Relaxed structures from a DFT study of an O vacancy near the interface of SiO2 on Si(001)

They can include metastable forms and reference structures, such as a clean host or a free molecule. Learned potentials proposed many of the starting structures, and made any amorphous part.

A reaction's end (H7O85Si166, charge +1), relaxed in HSE06:
258
Lattice="12.1738 0 0 0 12.1738 0 -0.3008 0.1299 29.8115" pbc="T T T"
O 0.976 8.327 0.022
O 5.985 6.076 0.124
Si 9.365 11.263 0.118
O 3.82 1.372 0.243
Si 2.468 8.959 0.411
O 10.427 10.116 0.503
Si 2.266 0.924 0.556
Si 4.494 5.56 0.644
Si 11.734 7.685 0.649
Si 7.125 10.566 0.647
Si 5.298 1.907 0.718
Si 7.47 6.62 0.691
Si 11.908 3.91 0.765
Si 9.563 3.294 0.922
O 9.858 0.332 1.006
Si 2.324 10.981 1.697
Si 3.523 7.343 1.831
Si 6.116 0.069 1.948
Si 10.912 9.438 1.935
Si 1.116 2.429 1.968
Si 12.102 5.874 2.002
Si 7.21 8.59 1.95
Si 4.822 3.734 2.071
Si 8.416 4.971 2.06
Si 9.655 1.397 2.232
Si 0.519 10.411 3.18
Si 4.174 11.55 3.16
Si 2.923 3.136 3.324
Si 1.771 6.638 3.269
Si 5.328 8.003 3.251
Si 9.046 9.085 3.345
Si 6.64 4.278 3.42
Si 10.251 5.553 3.406
Si 7.805 0.679 3.453
Si 11.58 1.771 3.458
Si 3.544 1.212 4.568
Si 1.124 8.54 4.553
Si 4.747 9.793 4.64
Si 10.875 3.668 4.701
Si 2.363 4.91 4.73
Si 5.987 6.169 4.651
Si 8.441 10.95 4.683
Si 12.121 12.1 4.734
Si 7.199 2.474 4.798
Si 9.649 7.336 4.777
Si 1.777 0.6 6.022
Si 5.326 1.821 6.027
Si 4.198 5.516 6.049
Si 11.522 7.96 6.03
Si 2.925 9.143 5.982
Si 6.59 10.354 6.018
Si 9.061 3.061 6.085
Si 0.52 4.294 6.052
Si 7.793 6.723 6.067
Si 10.258 11.543 6.057
Si 9.661 1.215 7.403
Si 1.138 2.442 7.373
Si 4.765 3.659 7.389
Si 8.42 4.888 7.418
Si 12.095 6.12 7.397
Si 3.557 7.339 7.386
Si 7.191 8.543 7.415
Si 10.873 9.741 7.426
Si 2.35 10.955 7.382
Si 5.977 12.179 7.381
Si 7.813 0.618 8.733
Si 11.489 1.84 8.743
Si 10.263 5.504 8.749
Si 4.162 11.558 8.747
Si 2.948 3.055 8.752
Si 6.588 4.252 8.759
Si 1.746 6.704 8.756
Si 5.374 7.924 8.774
Si 9.031 9.125 8.77
Si 0.526 10.378 8.76
Si 3.551 1.218 10.104
Si 7.216 2.434 10.111
Si 10.887 3.672 10.103
Si 2.359 4.874 10.122
Si 5.965 6.071 10.13
Si 9.623 7.286 10.131
Si 1.117 8.531 10.092
Si 4.765 9.754 10.118
Si 8.419 10.973 10.096
Si -0.083 12.21 10.116
Si 11.468 7.909 11.445
Si 10.247 11.598 11.441
Si 1.735 0.622 11.492
Si 5.382 1.82 11.456
Si 9.049 3.073 11.452
Si 0.552 4.245 11.478
Si 4.156 5.47 11.53
Si 7.794 6.657 11.493
Si 2.935 9.117 11.451
Si 6.589 10.385 11.458
Si 9.661 1.262 12.801
Si -0.049 6.086 12.794
Si 7.155 8.527 12.764
Si 10.825 9.746 12.758
Si 2.304 10.921 12.795
Si 5.987 12.204 12.846
Si 1.175 2.444 12.895
Si 4.791 3.609 12.86
Si 8.419 4.834 12.891
Si 3.518 7.325 12.86
Si 10.322 5.49 14.139
Si 8.956 9.197 14.068
Si 0.47 10.269 14.129
Si 4.123 11.526 14.138
Si 7.833 0.731 14.175
Si 11.48 1.821 14.189
Si 1.71 6.683 14.245
Si 5.364 7.95 14.17
Si 3.034 2.981 14.297
Si 6.575 4.193 14.282
Si 9.65 7.39 15.36
Si 8.37 11.035 15.432
Si 10.918 3.668 15.54
Si 5.959 6.123 15.497
Si -0.13 12.095 15.461
Si 3.573 1.069 15.64
Si 2.486 4.886 15.585
Si 0.992 8.476 15.615
Si 4.746 9.749 15.551
Si 7.152 2.376 15.773
Si 7.926 6.573 16.642
Si 8.939 3.555 16.846
Si 0.652 4.261 16.85
Si 2.799 9.314 16.822
Si 6.437 10.884 16.756
Si 10.267 11.326 16.771
Si 1.76 12.237 16.833
Si 11.136 8.326 16.899
Si 5.532 1.012 17.001
Si 4.281 5.549 17.015
O 8.418 5.094 17.19
O 10.702 9.837 17.317
O 2.31 10.782 17.329
O 0.23 5.645 17.604
H 4.756 4.329 17.734
H 10.012 12.196 17.949
O 7.831 7.468 18.027
O 1.042 3.269 18.083
O 6.947 10.088 18.122
O 3.056 8.394 18.17
O 1.268 0.7 18.254
O 9.407 3.196 18.402
O 10.958 7.549 18.351
Si 4.146 7.29 18.639
Si 11.48 6.105 18.838
Si 7.037 8.641 18.824
Si 1.576 2.074 19.019
O 5.531 8.078 18.956
Si 4.597 1.336 19.197
O 3.183 2.176 19.238
Si 9.975 4.324 19.416
H 8.218 5.801 19.519
O 4.34 12.02 19.819
O 3.746 6.705 20.13
O 5.611 2.154 20.177
O 8.524 5.119 20.155
O 0.171 6.216 20.18
O 7.836 8.792 20.22
O 0.732 2.099 20.401
O 10.655 3.529 20.611
H 2.119 11.094 20.652
O 6.145 5.784 20.757
H 2.338 7.825 20.913
O 7.964 1.271 20.963
O 10.59 0.936 21.078
Si 3.473 11.427 21.083
Si 11.509 2.266 21.183
O 8.887 11.058 21.172
Si 6.619 2.008 21.424
Si 4.754 6.399 21.375
Si 7.361 5.032 21.47
O 1.607 8.039 21.5
Si 8.135 9.68 21.547
Si 9.157 0.403 21.624
Si 0.438 6.942 21.6
O 4.177 10.114 21.711
O 7.085 3.518 21.837
O 11.264 7.686 22.056
O 3.439 0.41 22.213
O 5.126 7.74 22.169
O 4.124 5.251 22.299
O 6.708 9.918 22.252
O 0.769 5.736 22.62
O 9.089 8.934 22.592
Si 5.252 9.304 22.584
O 5.923 1.245 22.671
O 11.78 2.664 22.719
O 7.88 5.868 22.721
O 9.072 0.605 23.227
Si 4.387 1.213 23.231
O 3.899 2.744 23.186
O 9.983 4.561 23.237
Si 10.365 8.236 23.265
Si 3.906 4.288 23.585
Si 11.034 3.513 23.878
Si 8.992 5.645 23.903
O 2.487 4.615 24.241
Si 1.082 5.372 24.154
O 9.787 7.013 24.164
O 11.256 9.178 24.23
O 5.032 9.44 24.183
O 11.322 0.252 24.456
Si 9.873 0.944 24.588
O 4.28 0.512 24.692
O -0.045 4.347 24.716
O 5.074 4.552 24.675
O 10.143 2.526 24.783
O 1.127 6.723 25.011
O 1.727 12.028 24.956
O 4.819 7.077 25.139
O 8.341 5.111 25.26
Si 5.453 8.528 25.462
O 7.075 8.512 25.625
Si 0.25 12.178 25.602
Si 3.113 0.138 25.762
Si 11.183 9.404 25.847
O 9.067 0.43 25.863
Si 4.952 5.646 25.87
O 9.596 9.444 26.124
O -0.223 10.771 26.286
Si 1.129 7.406 26.475
O 2.272 8.547 26.499
O 0.339 1.328 26.567
O 11.877 8.165 26.636
Si 8.082 9.282 26.646
O 2.927 1.418 26.739
O 3.329 11.029 26.714
Si 7.739 5.092 26.763
O 3.678 5.249 26.751
O 6.277 5.771 26.766
O 7.464 10.768 26.825
O 4.821 9.003 26.875
O 7.444 3.58 27.211
Si 8.296 12.109 27.179
Si 3.327 9.508 27.257
Si 1.573 1.942 27.469
O 1.757 3.564 27.619
O 1.398 6.221 27.561
O 7.304 1.065 27.736
O 8.738 5.903 27.744
Si 2.485 5.02 27.808
O 8.175 8.485 28.042
Si 7.292 2.526 28.421
O 9.33 11.737 28.362
Si 8.745 7.161 28.804
O 3.01 9.41 28.842
O 1.288 1.226 28.892
H -0.169 4.27 29.165
H 6.029 10.478 29.223
O 5.902 2.579 29.259
O 3.174 5.185 29.262
O 10.27 7.427 29.337
O 8.561 2.827 29.363
